Relaxed crystal structures

MgZrIn (Amm2), relaxed in r2SCAN:
{"group": "Amm2", "cell": {"a": 4.535, "b": 4.195, "c": 13.736}, "sites": [["Mg", "2a", 0, 0, 0], ["Mg", "2a", 0, 0, 0.3289], ["Zr", "2b", 0.5, 0, 0.1596], ["Zr", "2b", 0.5, 0, 0.8364], ["In", "2a", 0, 0, 0.6758], ["In", "2b", 0.5, 0, 0.494]]}

ZrRhZn (Cmcm), relaxed in r2SCAN:
{"group": "Cmcm", "cell": {"a": 4.224, "b": 9.142, "c": 5.222}, "sites": [["Zr", "4c", 0, 0.2894, 0.25], ["Rh", "4c", 0, 0.5997, 0.25], ["Zn", "4a", 0, 0, 0]]}
